Relaxed structures: Cmce KO(110) on Fd-3m Si(100)

4 cells of KO(110) on 8 of Si(100), with [1-1-2] along [011]; the film is strained by +0.5% and −4.8% in the plane and +2.2% along its normal. The learned potential PET-MAD placed the film on the substrate, for up to three pairs of terminations. DFT then relaxed up to 6 Å on each side of the interface, with the rest of the substrate held and the rest of the film rigid, and the same atoms of each slab alone.

The interface (16 H, 64 K, 64 O and 136 Si atoms), relaxed in r2SCAN+rVV10:
280
Lattice="-7.6806 0 0 -3.8403 -15.3612 0 0 0 56" pbc="T T F"
H -9.598 -13.702 6.572
H -5.758 -13.702 6.572
H -9.598 -9.861 6.572
H -5.758 -9.861 6.572
H -5.758 -6.021 6.572
H -1.918 -6.021 6.572
H -5.758 -2.181 6.572
H -1.918 -2.181 6.572
H -9.606 -11.671 7.722
H -5.766 -11.671 7.722
H -9.606 -7.83 7.722
H -5.766 -7.83 7.722
H -5.766 -3.99 7.722
H -1.926 -3.99 7.722
H -5.766 -0.15 7.722
H -1.926 -0.15 7.722
Si -9.601 -13.138 7.946
Si -5.761 -13.138 7.946
Si -9.601 -9.298 7.946
Si -5.761 -9.298 7.946
Si -5.761 -5.457 7.946
Si -1.921 -5.457 7.946
Si -5.761 -1.617 7.946
Si -1.921 -1.617 7.946
Si -7.682 -13.466 9.237
Si -3.842 -13.466 9.237
Si -7.682 -9.625 9.237
Si -3.842 -9.625 9.237
Si -7.682 -5.785 9.237
Si -3.842 -5.785 9.237
Si -7.682 -1.945 9.237
Si -3.842 -1.945 9.237
Si -7.68 -11.543 10.594
Si -3.84 -11.543 10.594
Si -7.68 -7.703 10.594
Si -3.84 -7.703 10.594
Si -7.68 -3.863 10.594
Si -3.84 -3.863 10.594
Si -7.68 -0.022 10.594
Si -3.84 -0.022 10.594
Si -9.601 -15.359 11.95
Si -5.761 -15.359 11.95
Si -9.601 -11.519 11.95
Si -5.761 -11.519 11.95
Si -5.761 -7.679 11.95
Si -1.921 -7.679 11.95
Si -5.761 -3.838 11.95
Si -1.921 -3.838 11.95
Si -9.601 -13.441 13.304
Si -5.76 -13.441 13.304
Si -9.601 -9.601 13.304
Si -5.76 -9.601 13.304
Si -5.76 -5.76 13.304
Si -1.92 -5.76 13.304
Si -5.76 -1.92 13.304
Si -1.92 -1.92 13.304
Si -7.681 -13.441 14.662
Si -3.84 -13.441 14.662
Si -7.681 -9.601 14.662
Si -3.84 -9.601 14.662
Si -7.681 -5.76 14.662
Si -3.84 -5.76 14.662
Si -7.681 -1.92 14.662
Si -3.84 -1.92 14.662
Si -7.681 -11.521 16.02
Si -3.84 -11.521 16.02
Si -7.681 -7.681 16.02
Si -3.84 -7.681 16.02
Si -7.681 -3.84 16.02
Si -3.84 -3.84 16.02
Si -3.84 0 16.02
Si 0 0 16.02
Si -9.601 -11.521 17.377
Si -5.76 -11.521 17.377
Si -5.76 -7.681 17.377
Si -1.92 -7.681 17.377
Si -5.76 -3.84 17.377
Si -1.92 -3.84 17.377
Si -5.76 0 17.377
Si -1.92 0 17.377
Si -9.601 -13.441 18.735
Si -5.76 -13.441 18.735
Si -9.601 -9.601 18.735
Si -5.76 -9.601 18.735
Si -5.76 -5.76 18.735
Si -1.92 -5.76 18.735
Si -5.76 -1.92 18.735
Si -1.92 -1.92 18.735
Si -7.681 -13.441 20.093
Si -3.84 -13.441 20.093
Si -7.681 -9.601 20.093
Si -3.84 -9.601 20.093
Si -7.681 -5.76 20.093
Si -3.84 -5.76 20.093
Si -7.681 -1.92 20.093
Si -3.84 -1.92 20.093
Si -7.681 -11.521 21.451
Si -3.84 -11.521 21.451
Si -7.681 -7.681 21.451
Si -3.84 -7.681 21.451
Si -7.681 -3.84 21.451
Si -3.84 -3.84 21.451
Si -3.84 0 21.451
Si 0 0 21.451
Si -9.601 -11.521 22.808
Si -5.76 -11.521 22.808
Si -5.76 -7.681 22.808
Si -1.92 -7.681 22.808
Si -5.76 -3.84 22.808
Si -1.92 -3.84 22.808
Si -5.76 0 22.808
Si -1.92 0 22.808
Si -9.601 -13.441 24.166
Si -5.76 -13.441 24.166
Si -9.601 -9.601 24.166
Si -5.76 -9.601 24.166
Si -5.76 -5.76 24.166
Si -1.92 -5.76 24.166
Si -5.76 -1.92 24.166
Si -1.92 -1.92 24.166
Si -3.848 -13.502 25.524
Si -7.681 -13.378 25.544
Si -7.689 -9.654 25.539
Si -3.829 -9.547 25.521
Si -3.83 -5.728 25.469
Si -7.681 -1.92 25.471
Si -7.686 -5.761 25.585
Si -3.858 -1.893 25.582
Si -3.869 -11.523 26.77
Si -7.77 -15.265 26.906
Si -7.655 -7.761 26.89
Si -3.806 -7.576 26.865
Si -3.853 -3.887 26.888
Si -7.7 -3.756 26.89
Si -0.104 -0.091 26.899
Si -7.715 -11.511 27.025
Si -5.661 -11.46 28.239
Si -5.697 -7.678 28.242
Si -5.87 -15.296 28.3
Si -9.773 -11.567 28.318
Si -9.576 -7.596 28.255
Si -5.773 -3.758 28.256
Si -1.932 -3.797 28.274
Si -5.87 -0.001 28.269
Si -2.665 -9.548 29.439
Si -6.525 -5.714 29.411
Si -10.684 -13.521 29.498
Si -8.918 -5.689 29.528
Si -2.847 -1.881 29.489
Si -5.386 -13.365 29.585
Si -5.051 -9.566 29.568
Si -5.239 -1.87 29.563
K -7.566 -8.452 30.676
K -3.777 -4.743 30.885
O -9.555 -9.889 30.972
O -5.948 -6.1 31.031
O -10.241 -13.888 31.141
K -8.26 -12.289 31.198
O -2.382 -2.243 31.15
K -7.822 -0.968 31.154
O -10.848 -12.889 32.083
O -9.593 -8.896 32.134
O -6.021 -5.076 32.153
O -2.678 -1.167 32.174
K -3.924 -10.529 32.343
K -5.789 -14.068 32.647
K -8.265 -6.322 32.569
K -4.984 -2.527 32.625
K -4.499 -7.3 32.982
K -1.641 -3.106 33.657
K -10.169 -14.581 33.844
O -7.985 -13.225 33.875
K -7.782 -10.604 33.94
O -7.124 -1.728 33.91
O -2.572 -5.547 33.957
O -5.559 -9.504 34.084
O -4.223 -9.287 34.725
O -6.841 -13.085 34.83
O -8.997 -5.45 34.8
K -6.494 -4.341 34.776
O -5.93 -1.64 34.823
K -3.553 -0.371 34.81
K -2.026 -8.016 34.889
K -4.634 -11.827 34.951
K -0.324 -0.994 36.344
O -3.58 -13.717 36.384
K -8.955 -12.505 36.361
O -8.442 -9.869 36.373
K -6.126 -8.571 36.379
K -3.284 -4.806 36.351
O -2.632 -2.199 36.386
O -5.549 -6.075 36.453
O -3.814 -12.491 37.24
O -8.614 -8.651 37.24
O -5.734 -4.811 37.24
O -2.854 -0.97 37.24
K -6.089 -13.725 37.256
K -3.209 -9.885 37.256
K -8.009 -6.045 37.256
K -5.129 -2.204 37.256
K -10.421 -14.36 38.825
O -8.091 -13.076 38.817
K -7.541 -10.52 38.825
O -5.21 -9.236 38.817
K -4.661 -6.679 38.825
O -2.33 -5.396 38.817
K -1.78 -2.839 38.825
O -7.131 -1.556 38.817
O -6.885 -12.998 39.71
K -4.557 -11.715 39.702
O -4.005 -9.158 39.71
K -9.358 -7.875 39.702
O -8.806 -5.317 39.71
K -6.477 -4.035 39.702
O -5.925 -1.477 39.71
K -3.597 -0.194 39.702
O -3.485 -13.58 41.288
K -8.892 -12.351 41.267
O -8.285 -9.74 41.288
K -6.012 -8.51 41.267
O -5.405 -5.899 41.288
K -3.132 -4.67 41.267
O -2.525 -2.059 41.288
K -0.251 -0.83 41.267
O -3.709 -12.351 42.141
O -8.509 -8.511 42.141
O -5.629 -4.671 42.141
O -2.749 -0.831 42.141
K -5.984 -13.585 42.157
K -3.104 -9.745 42.157
K -7.904 -5.905 42.157
K -5.024 -2.065 42.157
K -10.316 -14.22 43.725
O -7.986 -12.937 43.717
K -7.436 -10.38 43.725
O -5.105 -9.096 43.717
K -4.556 -6.539 43.725
O -2.225 -5.256 43.717
K -1.675 -2.699 43.725
O -7.026 -1.416 43.717
O -6.78 -12.858 44.61
K -4.452 -11.575 44.602
O -3.9 -9.018 44.61
K -9.252 -7.735 44.602
O -8.7 -5.177 44.61
K -6.372 -3.895 44.602
O -5.82 -1.337 44.61
K -3.492 -0.054 44.602
O -3.4 -13.448 46.231
K -8.811 -12.212 46.156
O -8.201 -9.608 46.231
K -5.931 -8.371 46.156
O -5.321 -5.768 46.231
K -3.051 -4.531 46.156
O -2.44 -1.927 46.231
K -7.851 -0.691 46.156
K -5.909 -13.424 47
K -3.029 -9.583 47
K -7.829 -5.743 47
K -4.949 -1.903 47
O -3.602 -12.208 47.072
O -8.403 -8.368 47.072
O -5.523 -4.528 47.072
O -2.642 -0.688 47.072
O -7.926 -12.826 48.611
O -5.046 -8.985 48.611
O -2.165 -5.145 48.611
O -6.966 -1.305 48.611
K -10.303 -14.13 48.656
K -7.422 -10.29 48.656
K -4.542 -6.449 48.656
K -1.662 -2.609 48.656
O -6.621 -12.654 49.346
O -3.741 -8.814 49.346
O -8.541 -4.973 49.346
O -5.661 -1.133 49.346
K -7.314 -15.12 49.519
K -4.433 -11.28 49.519
K -9.234 -7.44 49.519
K -6.354 -3.6 49.519

The strained slab of Cmce KO(110) alone (64 K and 64 O atoms), relaxed in r2SCAN+rVV10:
128
Lattice="-7.6806 0 0 -3.8403 -15.3612 0 0 0 32" pbc="T T F"
K -9.306 -12.565 6.957
K -6.425 -8.724 6.961
K -3.547 -4.885 6.961
K -0.665 -1.045 6.96
O -3.773 -13.924 7.162
O -8.574 -10.082 7.162
O -5.695 -6.242 7.163
O -2.813 -2.403 7.162
K -6.237 -13.79 7.864
O -3.945 -12.624 7.911
K -3.357 -9.951 7.866
O -8.747 -8.784 7.912
K -8.16 -6.106 7.861
O -5.867 -4.943 7.912
K -5.277 -2.268 7.864
O -2.985 -1.103 7.912
O -8.275 -13.219 9.438
O -5.395 -9.379 9.439
O -2.515 -5.538 9.439
O -7.314 -1.698 9.439
K -10.594 -14.478 9.513
K -7.715 -10.638 9.512
K -4.835 -6.798 9.513
K -1.954 -2.958 9.513
O -7.02 -13.094 10.262
K -4.711 -11.823 10.328
O -4.14 -9.254 10.263
K -9.511 -7.982 10.327
O -8.941 -5.414 10.262
K -6.632 -4.142 10.328
O -6.06 -1.573 10.263
K -3.751 -0.302 10.328
O -3.667 -13.695 11.945
K -9.046 -12.473 11.884
O -8.467 -9.855 11.944
K -6.166 -8.633 11.884
O -5.587 -6.014 11.944
K -3.286 -4.792 11.884
O -2.706 -2.174 11.944
K -0.405 -0.952 11.884
K -6.142 -13.687 12.783
O -3.867 -12.453 12.768
K -3.262 -9.847 12.783
O -8.668 -8.613 12.768
K -8.062 -6.007 12.783
O -5.787 -4.773 12.768
K -5.182 -2.166 12.783
O -2.907 -0.932 12.768
O -8.144 -13.038 14.344
O -5.264 -9.198 14.344
O -2.384 -5.358 14.344
O -7.184 -1.517 14.344
K -10.474 -14.322 14.352
K -7.594 -10.481 14.352
K -4.714 -6.641 14.352
K -1.834 -2.801 14.352
O -6.939 -12.96 15.237
K -4.611 -11.677 15.229
O -4.059 -9.12 15.237
K -9.411 -7.837 15.229
O -8.859 -5.279 15.237
K -6.531 -3.997 15.229
O -5.979 -1.439 15.237
K -3.651 -0.156 15.229
O -3.538 -13.542 16.815
K -8.945 -12.312 16.794
O -8.339 -9.701 16.815
K -6.065 -8.472 16.794
O -5.458 -5.861 16.815
K -3.185 -4.632 16.794
O -2.578 -2.021 16.815
K -0.305 -0.792 16.794
K -6.037 -13.547 17.684
O -3.762 -12.313 17.668
K -3.157 -9.707 17.684
O -8.562 -8.473 17.668
K -7.957 -5.867 17.684
O -5.682 -4.633 17.668
K -5.077 -2.026 17.684
O -2.802 -0.792 17.668
O -8.039 -12.898 19.244
O -5.159 -9.058 19.244
O -2.279 -5.218 19.244
O -7.079 -1.377 19.244
K -10.369 -14.182 19.252
K -7.489 -10.341 19.252
K -4.609 -6.501 19.252
K -1.729 -2.661 19.252
O -6.834 -12.82 20.137
K -4.506 -11.537 20.129
O -3.954 -8.979 20.137
K -9.306 -7.697 20.129
O -8.754 -5.139 20.137
K -6.426 -3.857 20.129
O -5.874 -1.299 20.137
K -3.546 -0.016 20.129
K -8.864 -12.174 21.683
K -5.984 -8.333 21.683
K -3.104 -4.493 21.683
K -0.224 -0.653 21.683
O -3.454 -13.41 21.759
O -8.254 -9.57 21.759
O -5.374 -5.729 21.759
O -2.494 -1.889 21.759
K -5.962 -13.385 22.527
K -3.082 -9.545 22.527
K -7.882 -5.705 22.527
K -5.002 -1.864 22.527
O -3.656 -12.17 22.599
O -8.456 -8.33 22.599
O -5.576 -4.49 22.599
O -2.696 -0.649 22.599
O -7.979 -12.787 24.138
O -5.099 -8.947 24.138
O -2.219 -5.107 24.138
O -7.019 -1.267 24.138
K -10.356 -14.092 24.183
K -7.476 -10.252 24.183
K -4.596 -6.411 24.183
K -1.715 -2.571 24.183
O -6.675 -12.616 24.874
O -3.794 -8.775 24.874
O -8.595 -4.935 24.874
O -5.715 -1.095 24.874
K -7.367 -15.082 25.046
K -4.487 -11.242 25.046
K -9.287 -7.402 25.046
K -6.407 -3.561 25.046
